Relaxed surfaces of Pd4Te3Br4 (P-1)

Miller indices refer to the conventional cell with roughly a = 8.5 Å, b = 8.5 Å, c = 8.7 Å, alpha = 73.2°, beta = 82.5°, gamma = 88.8°. A slab's termination, or an adsorbate's site, needn't be the most stable one. Unless it was free, the lattice is the bulk crystal's, which may come from another functional.

A (011) slab (16 Br, 16 Pd and 12 Te atoms), relaxed in r2SCAN+rVV10:
44
Lattice="8.4876 0 0 0.9166 10.1596 0 0 0 28.2094" pbc="T T F"
Br 8.113 6.948 7.155
Br 2.217 9.46 8.097
Pd 8.306 8.943 8.708
Te 2.629 5.892 8.776
Br 3.75 2.212 8.924
Pd 8.651 5.575 9.212
Te 5.853 8.738 9.309
Br 6.159 5.022 9.623
Pd 2.715 8.031 10.14
Te 7.201 0.77 10.253
Pd 3.66 4.246 10.524
Pd 4.641 0.685 10.821
Te 1.097 4.123 11.071
Pd 6.447 7.082 11.154
Br 3.037 10.072 11.692
Te 3.345 6.389 11.979
Pd 9.032 9.504 12.144
Br 4.565 2.707 12.44
Pd 0.906 6.109 12.631
Te 6.557 9.19 12.569
Br 6.956 5.654 13.173
Br 8.282 2.049 14.017
Br 1.122 8.111 14.192
Br 2.448 4.506 15.036
Te 2.847 0.97 15.64
Pd 8.498 4.051 15.578
Br 4.839 7.453 15.769
Pd 0.372 0.656 16.065
Te 6.059 3.771 16.23
Br 6.367 0.088 16.517
Pd 2.957 3.078 17.055
Te 8.308 6.037 17.138
Pd 4.763 9.475 17.388
Pd 5.745 5.913 17.685
Te 2.203 9.39 17.957
Pd 6.69 2.129 18.07
Br 3.245 5.137 18.586
Te 3.551 1.422 18.9
Pd 0.753 4.585 18.998
Br 5.654 7.948 19.285
Te 6.776 4.268 19.434
Pd 1.098 1.216 19.501
Br 7.187 0.7 20.113
Br 1.292 3.212 21.054

A (1-10) slab (16 Br, 16 Pd and 12 Te atoms), relaxed in r2SCAN+rVV10:
44
Lattice="8.6693 0 0 5.1222 11.5888 0 0 0 27.2561" pbc="T T F"
Br 11.086 6.628 7.132
Br 5.698 5.202 8.118
Pd 3.247 4.739 8.602
Te 9.546 4.038 9.127
Te 4.799 8.566 9.187
Pd 11.053 7.874 9.341
Br 8.593 7.484 9.795
Te 3.853 2.686 9.946
Br 7.729 0.81 9.972
Pd 1.452 1.71 10.165
Pd 5.545 6.437 10.33
Br 7.401 10.98 10.895
Pd 9.474 5.542 11.177
Pd 4.917 10.23 11.216
Te 11.155 9.315 11.421
Br 6.448 4.485 11.706
Pd 3.982 4.059 12.085
Te 1.564 3.362 12.198
Te 5.395 7.94 12.363
Pd 11.657 7.268 12.847
Br 5.162 1.12 13.005
Br 9.185 6.77 13.438
Br 13.606 11.287 13.818
Br 3.837 5.349 14.251
Pd 11.134 10.79 14.409
Te 8.726 10.117 14.893
Te 7.434 3.106 15.058
Pd 5.017 2.409 15.172
Br 2.551 1.983 15.55
Te 11.635 8.742 15.835
Pd 9.204 7.827 16.041
Pd 8.194 0.926 16.079
Br 6.72 7.078 16.361
Pd 3.454 0.031 16.926
Pd 7.547 4.758 17.091
Te 5.145 3.783 17.31
Br 9.939 5.659 17.284
Br 5.528 10.573 17.461
Pd 11.737 10.183 17.915
Te 8.122 2.43 18.129
Te 9.322 9.492 18.069
Pd 5.752 1.729 18.655
Br 3.301 1.266 19.138
Br 11.705 11.429 20.124

A (101) slab (16 Br, 16 Pd and 12 Te atoms), relaxed in r2SCAN+rVV10:
44
Lattice="8.4739 0 0 -2.3524 11.0935 0 0 0 28.1379" pbc="T T F"
Br 7.29 2.844 7.286
Br 4.213 4.218 8.899
Te 4.981 0.638 8.958
Pd 7.458 1.111 9.126
Pd 6.728 4.379 9.218
Br 1.487 1.317 9.303
Te 0.691 4.9 9.607
Br 0.371 8.753 9.623
Pd 2.649 9.594 10.45
Pd 4.462 2.433 10.684
Te 5.09 10.4 10.895
Te 6.469 6.049 11.096
Pd 0.948 2.947 11.182
Pd 0.473 6.831 11.369
Br 3.013 7.393 11.688
Te 4.738 0.443 12.199
Pd 7.135 1.035 12.737
Br 3.92 3.906 12.663
Pd 6.423 4.206 12.856
Te 0.437 4.739 12.913
Br 1.175 1.261 13.078
Br -0.452 8.587 13.342
Br 6.574 2.506 14.796
Br 4.946 9.833 15.06
Te 5.685 6.354 15.225
Pd -0.302 6.888 15.282
Pd -1.013 10.058 15.401
Br 2.202 7.188 15.475
Te 1.384 10.65 15.939
Br 3.109 3.7 16.45
Pd 5.649 4.263 16.769
Te -0.348 5.045 17.042
Pd 5.174 8.147 16.955
Te 1.031 0.694 17.243
Pd 1.66 8.66 17.453
Pd 3.472 1.5 17.688
Br 5.75 2.341 18.515
Te 5.43 6.193 18.531
Br 4.634 9.776 18.835
Pd -0.606 6.714 18.92
Pd -1.336 9.982 19.012
Br 1.908 6.875 19.239
Te 1.14 10.456 19.18
Br -1.169 8.249 20.852

A (011) slab (24 Br, 24 Pd and 18 Te atoms), relaxed in r2SCAN+rVV10 with the first 26 atoms held:
66
Lattice="8.4876 0 0 0.9166 10.1596 0 0 0 35.0687" pbc="T T F"
Br 6.968 5.659 13.163
Br 8.28 2.062 13.999
Br 1.124 8.098 14.21
Br 2.437 4.501 15.046
Te 2.844 0.949 15.635
Pd 8.487 4.044 15.577
Br 4.84 7.427 15.766
Pd 0.363 0.645 16.038
Te 6.033 3.79 16.188
Br 6.351 0.082 16.471
Pd 2.947 3.058 17.051
Te 8.301 6.001 17.166
Pd 4.765 9.447 17.38
Pd 5.734 5.9 17.688
Te 2.199 9.346 17.903
Pd 6.636 2.13 18.018
Br 3.233 5.105 18.598
Te 3.55 1.397 18.881
Pd 0.733 4.543 19.031
Br 5.66 7.92 19.303
Te 6.739 4.238 19.433
Pd 1.096 1.144 19.491
Br 7.147 0.686 20.023
Br 0.888 7.249 20.859
Br 1.303 3.126 21.069
Br 3.532 9.688 21.905
Br 8.134 6.977 7.165
Br 2.236 9.483 8.121
Pd 8.324 8.965 8.726
Te 2.649 5.913 8.787
Br 3.771 2.226 8.938
Pd 8.671 5.595 9.217
Te 5.87 8.761 9.318
Br 6.177 5.04 9.619
Pd 2.731 8.047 10.159
Te 7.218 0.783 10.28
Pd 3.68 4.263 10.533
Pd 4.656 0.701 10.839
Te 1.115 4.132 11.068
Pd 6.459 7.096 11.155
Br 3.049 10.082 11.717
Te 3.361 6.399 11.993
Pd 9.044 9.508 12.167
Br 4.573 2.723 12.455
Pd 0.92 6.11 12.636
Te 6.566 9.197 12.582
Pd 1.092 9.237 22.433
Te 3.933 6.15 22.487
Br 5.01 2.464 22.613
Pd 1.455 5.839 22.902
Te 7.138 8.948 23.075
Br 7.45 5.265 23.352
Pd 4.041 8.251 23.914
Te 8.468 1.055 24.001
Pd 4.927 4.486 24.229
Pd 5.903 0.925 24.536
Te 2.365 4.404 24.789
Pd 7.768 7.3 24.91
Br 3.407 0.148 25.449
Te 4.63 6.586 25.751
Pd 1.829 9.752 25.852
Br 5.812 2.961 26.131
Pd 2.175 6.381 26.343
Te 7.851 9.434 26.281
Br 8.263 5.864 26.948
Br 2.366 8.37 27.903
